Relaxed structures from a DFT study of these cases:
- an O vacancy with added 2 H near the interface of amorphous Al2O3 on amorphous InGaZn4O7
- an O vacancy near the interface of amorphous Al2O3 on amorphous InGaZn4O7

They can include metastable forms and reference structures, such as a clean host or a free molecule. Learned potentials proposed many of the starting structures, and made any amorphous part.

A periodic cell (Al52Ga11H2In11O154Zn44, charge +4), relaxed in r2SCAN:
274
Lattice="11 0 0 0 11 0 0 0 25.5228" pbc="T T T"
Al 3.66 1.357 0.02
Zn 3.543 4.337 0.056
Zn 0.605 1.351 0.219
O 5.484 3.803 0.166
O 8.624 7.761 0.207
Al 10.71 4.558 0.343
Zn 2.28 6.958 0.379
Zn 5.14 8.644 0.421
Ga 6.675 0.497 0.516
Zn 10.557 7.875 0.536
O 7.061 9.732 0.565
In 7.622 5.838 0.7
O 3.248 8.827 0.792
Zn 8.626 2.345 1.374
O 3.011 5.579 1.426
O 6.058 7.213 1.458
O 3.941 1.916 1.673
O 10.436 1.597 1.806
O 6.887 1.396 2.099
O 7.773 4.012 2.058
O 10.867 4.465 2.139
O 0.911 7.601 2.112
In 7.776 8.476 2.139
In 5.717 3.218 2.25
Zn 4.474 6.537 2.354
Zn 1.368 5.684 2.561
O 8.74 6.628 2.593
Zn 2.394 8.915 2.611
Zn 10.69 10.917 2.702
Ga 3.063 0.993 3.013
O 9.572 9.378 2.965
O 1.678 10.713 2.968
Zn 0.336 2.78 3.18
O 4.898 4.907 3.295
Zn 10.513 7.7 3.524
In 8.963 4.83 3.632
O 3.829 7.938 3.6
O 6.988 9.653 3.643
O 4.405 0.016 3.801
Zn 6.325 0.673 3.827
O 2.168 2.44 3.824
O 5.478 2.551 4.361
O 1.971 5.495 4.431
Zn 5.278 9.034 4.38
In 3.463 3.876 4.611
Ga 8.681 10.091 4.589
O 10.314 0.246 4.742
O 10.217 3.41 4.727
Zn 5.774 5.81 4.772
O 0.977 8.472 4.834
Zn 2.627 7.323 5.027
Zn 1.103 10.437 4.968
O 9.971 6.395 5.051
O 7.702 0.534 5.32
O 7.588 5.063 5.263
O 6.393 7.441 5.509
Zn 4.292 0.581 5.669
In 0.398 4.892 5.725
Ga 8.175 6.943 5.849
O 8.943 8.756 5.847
Zn 9.433 1.631 5.88
O 2.415 0.274 6.135
In 6.453 3.328 6.13
O 4.65 4.74 6.051
O 5.104 9.818 6.177
In 10.819 8.087 6.557
O 1.804 3.601 6.657
O 3.255 7.783 6.792
Zn 6.653 10.902 6.844
Zn 1.44 1.687 6.894
O 5.385 1.562 6.994
O 8.213 2.544 7.134
Zn 5.27 8.141 7.091
Zn 2.807 9.667 7.325
O 0.607 6.255 7.389
O 10.698 1.47 7.627
O 8.715 6.97 7.701
O 0.842 9.415 7.724
Zn 4.657 5.188 7.922
O 6.24 4.127 8.192
Zn 2.338 6.9 8.208
Zn 4.207 1.307 8.495
Zn 9.71 2.941 8.479
Ga 1.942 3.874 8.493
O 5.553 6.867 8.484
O 6.858 9.976 8.495
Zn 6.971 2.381 8.676
Zn 7.265 5.771 8.675
Zn 0.076 10.869 8.706
Zn 10.242 5.851 8.789
O 3.841 10.422 8.818
O 2.536 2.183 8.949
In 8.323 8.657 8.974
O 3.088 5.177 9.088
O 8.774 4.639 9.226
O 0.331 4.057 9.346
O 9.526 10.186 9.787
O 5.662 1.565 9.873
O 2.479 7.761 9.903
O 8.589 2.208 10.103
Zn 5.71 10.432 10.052
O 10.507 7.207 10.185
O 7.516 7.251 10.311
Zn 5.517 7.413 10.341
O 1.085 10.951 10.444
In 2.883 9.735 10.538
Ga 8.573 0.497 10.743
Ga 8.305 3.924 10.88
In 2.133 1.762 10.966
Ga 1.116 7.307 10.977
Zn 3.551 5.249 11.057
O 4.799 9.009 11.162
Ga 5.405 2.62 11.324
Zn 0.238 4.421 11.253
O 6.574 4.073 11.421
O 7.116 10.682 11.41
Zn 9 7.01 11.482
O 3.72 3.361 11.637
Zn 10.717 9.959 11.573
O 3.543 0.44 11.677
O 9.467 5.057 11.833
O 1.59 5.73 11.908
O 4.874 6.361 11.916
O 0.658 2.696 12.126
O 1.333 8.794 12.158
O 9.634 0.485 12.303
O 9.421 8.672 12.507
Zn 6.36 5.572 12.819
Zn 4.538 8.254 12.923
Zn 7.849 9.818 12.883
H 1.733 8.511 13.01
O 5.611 1.738 13.05
Ga 10.108 2.103 13.061
O 8.454 2.935 13.157
Al 4.147 0.594 13.309
Al 1.793 5.974 13.677
Zn 4.218 3.371 13.809
Zn 9.088 4.892 13.756
O 7.885 6.504 13.827
O 2.886 7.33 13.829
Zn 1.569 2.828 14.027
H 0.588 0.367 14.064
O 3.117 1.736 14.124
Ga 6.967 2.473 14.106
Zn 9.701 7.708 14.091
O 4.404 10.076 14.07
O 10.66 3.807 14.258
O 6.104 4.183 14.31
O 2.658 4.532 14.316
O 0.156 1.15 14.427
O 0.269 6.594 14.396
O 5.351 7.747 14.73
O 7.251 9.574 14.663
Al 7.181 7.684 15.291
Al 3.718 7.124 15.354
O 7.337 1.464 15.621
Al 4.97 9.454 15.622
O 9.016 7.893 15.922
Al 10.715 3.789 16.004
O 9.485 10.516 15.991
Al 7.677 10.721 15.954
Al 10.504 0.915 16.098
O 4.555 3.223 16.125
Al 5.979 4.697 16.066
Al 2.954 4.339 16.213
O 4.399 5.682 16.21
Al 0.419 6.637 16.178
O 1.43 3.252 16.285
O 2.111 6.123 16.274
O 9.691 2.438 16.433
O 6.948 6.268 16.437
O 3.513 8.566 16.432
O 10.186 5.374 16.643
O 5.196 10.976 16.667
O 7.521 3.961 16.797
O 6.379 8.763 16.805
O 0.535 8.294 16.885
Al 9.908 9.047 16.915
Al 4.804 1.726 17.072
O 0.757 0.61 17.159
Al 7.885 2.255 17.323
Al 8.47 5.356 17.475
Al 1.627 2.01 17.619
Al 2.173 8.697 17.666
O 7.629 10.97 17.758
Al 3.562 6.103 17.883
O 3.278 1.503 17.952
Al 6.457 7.376 18.023
O 6.161 2.275 18.137
O 3.071 4.446 18.083
Al 6.048 10.195 18.155
O 5.132 6.35 18.622
O 2.542 7.273 18.639
O 9.559 9.388 18.614
O 7.865 6.543 18.699
O 9.011 1.82 18.764
O 2.28 10.03 18.766
O 0.989 2.892 18.981
O 9.188 4.442 18.975
Al 9.008 0.081 19.232
O 5.932 8.732 19.171
Al 3.359 0.323 19.301
Al 10.213 3.032 19.311
O 5.112 0.125 19.425
Al 5.796 2.983 19.71
Al 2.548 4.088 19.785
O 1.154 5.331 20.034
Al 10.008 8.361 20
O 6.559 4.545 20.078
O 0.738 8.414 20.135
O 4.003 2.962 20.181
Al 8.312 5.498 20.175
O 10.67 0.277 20.273
Al 5.316 5.769 20.294
Al 1.976 7.027 20.355
Al 1.147 10.135 20.41
O 9.593 6.77 20.497
O 7.794 10.861 20.513
O 3.629 5.478 20.665
Al 5.032 8.537 20.682
O 2.429 0.358 20.795
Al 6.156 0.288 20.994
O 3.301 8.287 21.018
O 10.474 3.076 21.065
O 6.045 2.034 21.171
O 5.897 7.083 21.29
Al 0.496 4.513 21.447
O 9.353 9.057 21.473
Al 10.783 1.42 21.729
O 5.337 9.891 21.711
Al 4.443 2.547 21.904
O 2.109 3.813 21.929
O 8.339 5.521 22.022
O 1.829 6.613 22.147
Al 9.059 7.287 22.177
Al 8.474 10.447 22.181
O 0.895 10.077 22.379
O 9.259 1.101 22.517
Al 3.283 5.308 22.534
Al 2.377 0.278 22.593
O 4.036 1.059 22.733
O 4.744 4.056 22.812
Al 2.983 8.03 22.798
O 1.133 1.613 22.918
O 6.874 0.271 22.95
O 10.739 4.885 22.996
O 7.676 7.85 23.09
O 4.219 6.788 23.198
Al 6.006 7.175 23.181
O 10.464 7.53 23.272
O 7.553 3.349 23.413
Al 8.917 4.59 23.378
Al 5.091 10.488 23.428
Al 7.922 1.629 23.54
Al 10.699 9.296 23.515
O 3.256 9.812 23.498
Al 1.666 3.245 23.731
Al 0.805 6.36 23.687
O 9.031 9.909 23.838
Al 6.048 4.174 24.048
O 2.269 5.042 24.064
O 5.773 8.831 24.125
O 1.93 7.857 24.248
O 6.555 5.827 24.279
Al 7.771 8.87 24.569
O 3.075 2.707 24.659
O 5.078 0.387 25.087
O 0.433 3.155 25.077
Al 2.16 9.569 25.058
O 9.086 4.705 25.155
O 0.34 9.535 25.195
O 8.055 1.437 25.26
O 2.213 0.329 25.491
O 0.366 6.136 25.452

A periodic cell (Al52Ga11H2In11O154Zn44, charge +4), relaxed in r2SCAN:
274
Lattice="11 0 0 0 11 0 0 0 25.5228" pbc="T T T"
Al 3.647 1.354 0.042
Zn 3.575 4.357 0.116
O 5.54 3.943 0.207
O 8.604 7.769 0.172
Zn 0.598 1.369 0.268
Al 10.712 4.57 0.353
Zn 2.259 6.978 0.423
Zn 5.132 8.621 0.414
Ga 6.637 0.498 0.533
O 7.038 9.738 0.567
In 7.6 5.817 0.72
Zn 10.514 7.858 0.66
O 3.249 8.844 0.803
Zn 8.611 2.326 1.41
O 6.037 7.199 1.444
O 3.001 5.593 1.464
O 3.951 1.922 1.677
O 10.419 1.585 1.815
O 6.867 1.382 2.118
O 7.776 3.985 2.089
O 10.874 4.454 2.14
In 7.765 8.457 2.127
O 0.919 7.595 2.153
In 5.724 3.219 2.291
Zn 4.475 6.527 2.389
O 8.714 6.596 2.536
Zn 1.363 5.673 2.602
Zn 2.411 8.912 2.652
Zn 10.702 10.889 2.693
O 9.58 9.345 2.926
Ga 3.064 0.99 3.024
O 1.68 10.707 2.966
Zn 0.324 2.772 3.197
O 4.897 4.897 3.324
In 8.965 4.833 3.646
Zn 10.545 7.722 3.598
O 3.821 7.917 3.63
O 6.987 9.625 3.631
Zn 6.321 0.638 3.838
O 2.165 2.443 3.802
O 4.405 10.992 3.772
O 5.458 2.518 4.375
Zn 5.29 8.992 4.403
O 1.967 5.491 4.46
In 3.439 3.868 4.636
Ga 8.682 10.064 4.568
O 10.303 0.222 4.714
O 10.211 3.394 4.731
Zn 5.756 5.809 4.818
O 0.986 8.458 4.88
O 9.976 6.354 5.019
Zn 1.086 10.424 4.997
Zn 2.641 7.305 5.09
O 7.694 0.481 5.323
O 7.58 5.062 5.27
O 6.392 7.447 5.522
Zn 4.311 0.593 5.64
In 0.387 4.879 5.748
O 8.978 8.703 5.776
Zn 9.433 1.607 5.862
Ga 8.17 6.93 5.864
O 2.431 0.289 6.098
In 6.454 3.304 6.131
O 4.647 4.71 6.06
O 5.05 9.806 6.164
O 1.814 3.596 6.646
In 10.805 8.06 6.612
Zn 6.654 10.832 6.848
Zn 1.475 1.675 6.93
O 3.271 7.744 6.853
O 5.423 1.512 6.989
O 8.21 2.508 7.104
Zn 5.346 8.185 7.172
Zn 2.857 9.655 7.246
O 0.596 6.23 7.422
O 10.704 1.448 7.586
O 8.748 6.954 7.694
O 0.875 9.425 7.684
Zn 4.643 5.161 7.927
O 6.22 4.074 8.185
Zn 2.308 6.934 8.287
Zn 9.722 2.901 8.447
O 6.799 9.694 8.389
Zn 4.208 1.306 8.467
Ga 1.946 3.881 8.485
O 5.565 6.802 8.458
Zn 6.972 2.34 8.662
Zn 7.271 5.706 8.66
Zn 0.07 10.85 8.669
O 3.846 10.411 8.769
O 2.535 2.171 8.903
Zn 10.244 5.805 8.851
O 3.074 5.189 9.09
In 8.349 8.539 9.113
O 8.777 4.556 9.167
O 0.354 4.017 9.371
O 9.53 10.149 9.743
O 5.656 1.498 9.838
Zn 5.693 10.352 9.935
O 8.599 2.124 10.047
O 2.3 7.77 10.004
O 7.484 7.072 10.321
O 10.363 7.147 10.254
Zn 5.513 7.308 10.32
O 1.087 10.951 10.393
In 2.842 9.723 10.454
Ga 8.561 0.434 10.724
Ga 8.331 3.829 10.828
In 2.141 1.739 10.937
O 4.752 8.938 11.026
Zn 3.484 5.2 11.066
Ga 0.952 7.343 11.129
Ga 5.374 2.52 11.312
Zn 0.317 4.371 11.291
O 7.094 10.576 11.281
O 6.594 3.928 11.382
Zn 10.705 9.916 11.511
O 3.529 0.38 11.64
O 3.693 3.291 11.598
Zn 8.86 6.864 11.646
O 9.514 4.896 11.78
O 4.858 6.276 11.872
O 1.616 5.726 11.962
O 0.657 2.604 12.14
O 9.617 0.385 12.279
O 0.86 8.662 12.407
O 9.087 8.583 12.56
Zn 6.298 5.379 12.726
Zn 4.425 8.287 12.777
Zn 7.73 9.864 12.913
O 5.574 1.669 13.05
Ga 10.128 1.961 13.074
O 8.47 2.778 13.16
Al 4.103 0.51 13.285
O 7.907 6.144 13.63
Zn 9.16 4.699 13.697
Al 1.959 6.003 13.72
Zn 10.413 8.029 13.761
Zn 4.223 3.261 13.895
O 3.192 7.211 13.9
Zn 1.564 2.799 14.006
O 4.348 9.957 13.994
O 3.077 1.648 14.117
Ga 6.965 2.371 14.105
H 0.656 0.289 14.171
O 10.685 3.688 14.29
O 6.101 4.085 14.326
O 2.661 4.47 14.347
O 0.435 6.571 14.446
O 0.148 1.043 14.501
O 5.834 7.801 14.536
O 6.952 10.252 14.561
Al 7.522 7.245 14.983
Al 4.296 7.153 15.202
Al 5.444 9.572 15.35
O 9.097 7.89 15.552
O 7.328 1.622 15.734
Al 10.712 3.735 16.029
O 9.375 10.517 16.013
O 4.509 3.192 16.118
Al 5.982 4.602 16.078
O 4.463 5.662 16.12
Al 7.596 10.856 16.058
Al 10.471 0.855 16.176
Al 2.93 4.315 16.216
Al 0.421 6.581 16.214
O 1.424 3.192 16.341
O 2.074 6.023 16.435
O 7.004 6.276 16.386
O 4.215 8.459 16.392
O 9.717 2.402 16.543
O 5.278 0.037 16.638
O 10.15 5.337 16.615
O 6.818 9.048 16.814
Al 9.649 8.973 16.837
O 7.5 3.991 16.913
H 3.642 9.024 17.013
Al 4.767 1.73 17.101
O 0.286 8.181 17.057
O 0.648 0.54 17.349
Al 7.824 2.273 17.429
Al 8.482 5.366 17.499
Al 1.582 1.95 17.657
Al 3.484 6.195 17.735
O 7.611 0.287 17.859
Al 6.491 7.509 17.895
O 3.234 1.476 17.987
O 3.182 4.476 18.073
O 2.839 9.776 18.148
Al 6.083 10.29 18.146
O 6.061 2.364 18.178
Al 1.563 8.644 18.276
O 5.09 6.483 18.513
O 9.333 9.486 18.545
O 7.866 6.636 18.655
O 2.431 7.196 18.718
O 8.959 2.001 18.916
O 1.014 2.908 19.02
O 9.247 4.582 19.012
O 5.928 8.795 19.096
Al 3.335 0.103 19.157
Al 8.906 0.239 19.258
O 5.091 0.151 19.438
Al 10.227 3.154 19.36
Al 2.514 4.005 19.648
Al 5.75 3.066 19.735
O 0.624 8.825 19.777
Al 9.866 8.487 19.879
O 6.553 4.63 20.045
O 1.232 5.27 20.071
O 3.965 3.031 20.211
Al 8.32 5.609 20.165
Al 5.329 5.873 20.168
O 10.525 0.477 20.395
Al 2.318 6.753 20.437
O 9.618 6.903 20.459
O 2.324 0.089 20.645
Al 5.044 8.595 20.62
O 7.749 10.907 20.564
O 3.683 5.538 20.707
Al 0.75 10.263 20.756
Al 6.097 0.352 21.004
O 3.32 8.251 21.01
O 10.479 3.229 21.118
O 6.018 2.106 21.189
O 5.916 7.145 21.225
O 9.468 9.195 21.444
Al 0.583 4.578 21.541
O 5.323 9.911 21.704
Al 10.685 1.621 21.819
Al 4.404 2.609 21.909
O 8.396 5.619 21.999
O 2.161 3.842 22.058
O 1.826 6.611 22.17
Al 9.114 7.378 22.153
Al 8.463 10.512 22.21
Al 2.39 0.273 22.525
O 0.848 10.084 22.519
O 3.994 1.07 22.627
O 9.208 1.191 22.6
Al 3.342 5.303 22.625
Al 3.007 8.051 22.813
O 1.152 1.628 22.858
O 4.756 4.082 22.857
O 6.832 0.316 22.974
O 10.751 4.963 23.046
O 7.691 7.985 22.987
Al 6.043 7.226 23.111
O 4.253 6.819 23.197
O 10.47 7.585 23.291
O 7.547 3.427 23.405
Al 8.903 4.682 23.388
Al 5.096 10.489 23.424
O 3.253 9.832 23.479
Al 7.843 1.702 23.57
Al 0.807 6.404 23.737
Al 10.664 9.319 23.669
Al 1.715 3.262 23.783
O 9.017 9.962 23.869
Al 6.067 4.252 24.061
O 2.307 5.093 24.146
O 5.782 8.841 24.116
O 6.638 5.895 24.205
O 1.939 7.885 24.257
Al 7.748 8.894 24.564
O 3.134 2.725 24.673
O 5.052 0.4 25.064
O 0.455 3.163 25.081
Al 2.156 9.584 25.084
O 9.088 4.72 25.168
O 7.977 1.492 25.279
O 0.337 9.524 25.306
O 2.193 0.35 25.479
O 0.354 6.165 25.484

A periodic cell (Al52Ga11H2In11O154Zn44, charge +2), relaxed in r2SCAN:
274
Lattice="11 0 0 0 11 0 0 0 25.5228" pbc="T T T"
Al 3.595 1.328 0.041
Zn 3.514 4.333 0.066
O 5.467 3.833 0.172
O 8.553 7.734 0.189
Zn 0.543 1.309 0.272
Al 10.68 4.521 0.359
Zn 2.216 6.971 0.434
Zn 5.075 8.615 0.433
Ga 6.604 0.479 0.524
Zn 10.494 7.841 0.537
O 6.972 9.708 0.59
In 7.567 5.795 0.706
O 3.189 8.833 0.8
Zn 8.578 2.296 1.417
O 2.974 5.566 1.437
O 6.003 7.179 1.449
O 3.903 1.877 1.684
O 10.386 1.558 1.843
O 6.83 1.373 2.108
O 7.731 3.973 2.078
O 10.843 4.436 2.143
O 0.87 7.58 2.103
In 7.734 8.439 2.15
In 5.66 3.198 2.288
Zn 4.435 6.509 2.388
O 8.688 6.582 2.549
Zn 1.335 5.662 2.591
Zn 2.347 8.913 2.66
Zn 10.71 10.889 2.797
O 9.536 9.355 2.953
O 1.658 10.7 2.996
Ga 3.028 0.969 3.064
Zn 0.312 2.761 3.199
O 4.859 4.886 3.337
In 8.931 4.82 3.65
Zn 10.499 7.706 3.564
O 3.793 7.92 3.611
O 6.949 9.611 3.651
Zn 6.308 0.632 3.842
O 2.151 2.458 3.808
O 4.398 10.99 3.792
O 5.435 2.517 4.398
O 1.941 5.492 4.447
Zn 5.235 9.009 4.428
Ga 8.644 10.056 4.596
O 10.193 3.395 4.726
In 3.411 3.871 4.693
O 10.276 0.204 4.775
Zn 5.726 5.809 4.827
O 0.938 8.419 4.843
O 9.945 6.341 5.035
Zn 2.606 7.317 5.072
Zn 1.002 10.372 5.248
O 7.67 0.491 5.332
O 7.552 5.061 5.269
O 6.361 7.439 5.553
Zn 4.334 0.641 5.655
In 0.368 4.873 5.753
O 8.932 8.691 5.796
Zn 9.44 1.63 5.895
Ga 8.135 6.915 5.902
O 2.468 0.349 6.103
O 4.647 4.72 6.097
In 6.452 3.311 6.164
O 5.052 9.832 6.193
O 1.849 3.653 6.649
In 10.765 8.012 6.608
O 3.287 7.786 6.807
Zn 6.647 10.875 6.889
O 5.43 1.543 7.028
Zn 1.545 1.722 6.993
O 8.218 2.541 7.118
Zn 5.365 8.213 7.212
Zn 2.905 9.695 7.284
O 0.602 6.227 7.421
O 0.805 9.606 7.394
O 10.732 1.565 7.564
O 8.765 6.969 7.723
Zn 4.708 5.205 7.973
O 6.271 4.119 8.204
Zn 2.368 6.89 8.213
O 6.779 9.746 8.434
Zn 4.254 1.309 8.542
Zn 9.729 2.964 8.499
Ga 1.99 3.935 8.504
O 5.641 6.847 8.519
Zn 0.072 10.919 8.601
Zn 7.019 2.412 8.735
Zn 7.324 5.719 8.813
O 3.833 10.441 8.821
O 2.577 2.219 8.877
Zn 10.274 5.818 8.927
O 3.135 5.217 9.113
In 8.358 8.605 9.111
O 8.816 4.577 9.308
O 0.411 4.065 9.416
O 9.553 10.223 9.668
O 2.388 7.824 9.836
O 5.708 1.524 9.917
O 8.601 2.163 10.038
Zn 5.755 10.404 10.06
O 10.498 7.242 10.216
O 1.109 0.08 10.275
O 7.578 7.193 10.425
Zn 5.579 7.394 10.376
In 2.832 9.765 10.545
Ga 8.616 0.489 10.736
In 2.132 1.83 10.933
Ga 8.383 3.816 11.045
Ga 1.118 7.374 11.053
O 4.774 9.011 11.072
Zn 3.515 5.258 11.17
Ga 5.404 2.644 11.335
O 6.578 4.093 11.347
Zn 0.344 4.471 11.353
Zn 10.832 10.021 11.446
O 7.24 10.5 11.354
O 3.699 3.332 11.541
O 3.497 0.464 11.706
Zn 9.066 7.107 11.694
O 9.546 5.069 11.827
O 4.902 6.373 11.931
O 1.678 5.805 11.99
O 1.366 8.889 12.083
O 0.703 2.729 12.191
O 9.709 0.457 12.254
O 9.65 8.726 12.6
O 8.415 2.718 12.784
Zn 6.423 5.546 12.761
Zn 4.412 8.295 12.796
Zn 8.194 9.91 12.92
O 5.636 1.773 13.072
Ga 10.134 2.088 13.134
Al 4.19 0.574 13.299
O 7.905 6.489 13.708
Zn 9.481 5.356 13.753
Zn 0.329 8.808 13.829
Al 1.85 6.018 13.867
O 3.092 7.284 13.901
Ga 7.104 2.541 14.029
Zn 4.297 3.278 14.029
O 4.566 10.031 13.98
Zn 1.617 2.579 14.069
O 0.131 6.686 14.077
O 2.664 4.406 14.229
O 3.241 1.616 14.306
O 10.325 3.765 14.346
O 6.211 4.189 14.312
O 0.109 1.326 14.491
O 5.732 7.877 14.653
O 7.357 10.123 14.656
Al 4.184 7.213 15.218
Al 7.481 7.384 15.204
Al 5.721 9.667 15.255
Al 0.27 10.829 15.307
O 7.677 1.739 15.637
O 1.654 5.996 15.9
Al 10.954 6.659 15.86
O 9.193 7.689 15.947
Al 8.064 0.062 15.951
Al 10.613 3.665 16.045
O 4.345 5.642 16.035
O 4.697 3.192 16.122
Al 2.709 4.504 16.086
Al 5.967 4.595 16.081
O 9.703 10.455 16.13
O 1.387 3.233 16.201
O 6.911 6.219 16.417
O 10.031 5.314 16.573
O 5.327 10.985 16.558
O 3.662 8.01 16.685
O 1.063 0.461 16.823
O 6.678 8.798 16.775
Al 4.844 1.694 17.032
O 7.437 3.975 16.987
Al 9.695 8.957 17.022
O 9.844 2.659 17.218
O 0.414 8.065 17.223
H 1.568 10.811 17.409
Al 1.641 2.027 17.458
Al 7.942 2.326 17.519
Al 8.472 5.305 17.541
Al 2.303 8.513 17.646
O 7.722 0.073 17.74
Al 3.659 6.262 17.699
O 3.283 1.49 17.889
O 3.008 4.609 17.902
Al 6.488 7.384 17.948
Al 6.121 10.178 18.024
H 0.4 7.571 18.076
O 6.139 2.212 18.177
O 2.353 10.027 18.41
O 5.165 6.322 18.56
O 7.856 6.558 18.693
O 2.454 7.126 18.658
O 9.431 9.354 18.71
O 1.087 2.836 18.907
Al 10.177 3.006 19.086
O 9.202 4.512 19.058
O 5.87 8.724 19.072
Al 3.352 0.26 19.203
O 8.752 1.866 19.159
O 5.099 0.066 19.347
Al 8.907 0.108 19.291
Al 2.498 4.084 19.541
Al 5.783 2.986 19.7
O 1.139 5.258 20.036
O 3.963 3.031 20.09
O 6.527 4.552 20.11
O 0.708 8.401 20.073
Al 9.952 8.406 20.102
Al 8.267 5.51 20.202
Al 5.27 5.774 20.245
O 10.628 0.228 20.274
Al 2.034 6.904 20.377
O 3.576 5.512 20.64
O 9.486 6.839 20.55
Al 5.008 8.545 20.621
Al 1.007 10.071 20.594
O 7.716 10.708 20.559
O 2.407 0.167 20.705
Al 6.083 0.268 20.934
O 10.515 3.028 20.922
O 3.273 8.261 20.984
O 5.934 2.004 21.151
O 5.868 7.092 21.243
Al 0.525 4.382 21.424
O 9.482 9.117 21.637
Al 10.689 1.447 21.677
O 5.273 9.887 21.686
Al 4.312 2.582 21.842
O 2.146 3.75 21.997
O 8.326 5.501 22.065
O 1.794 6.594 22.152
Al 9.023 7.231 22.247
Al 8.387 10.419 22.243
O 0.889 10.007 22.42
O 9.19 1.089 22.508
Al 3.258 5.275 22.533
Al 2.343 0.257 22.559
O 3.946 1.073 22.669
O 1.073 1.572 22.848
O 4.717 4.05 22.793
Al 2.955 8.014 22.788
O 6.806 0.26 22.973
O 10.743 4.787 22.97
O 7.622 7.905 23.038
Al 5.965 7.174 23.146
O 4.192 6.771 23.163
O 10.42 7.458 23.325
O 7.517 3.331 23.412
Al 8.918 4.532 23.384
Al 5.046 10.48 23.413
Al 10.593 9.255 23.494
O 3.226 9.8 23.481
Al 7.859 1.611 23.556
Al 1.632 3.211 23.745
Al 0.8 6.31 23.705
O 8.948 9.918 23.91
Al 6.013 4.176 24.034
O 2.246 5.03 24.08
O 5.722 8.813 24.124
O 6.527 5.834 24.246
O 1.922 7.822 24.252
Al 7.685 8.858 24.592
O 3.043 2.689 24.677
Al 2.1 9.541 25.043
O 5.017 0.385 25.064
O 0.395 3.108 25.085
O 9.06 4.675 25.155
O 0.282 9.485 25.162
O 7.99 1.425 25.276
O 2.146 0.307 25.459
O 0.33 6.097 25.457
